Relaxed crystal structures

SmNiSi3 (Cmmm), relaxed in r2SCAN:
{"group": "Cmmm", "cell": {"a": 3.962, "b": 21.091, "c": 4.008}, "sites": [["Sm", "4i", 0, 0.1683, 0], ["Ni", "4j", 0, 0.3914, 0.5], ["Si", "4i", 0, 0.4442, 0], ["Si", "4j", 0, 0.0558, 0.5], ["Si", "4j", 0, 0.2826, 0.5]]}
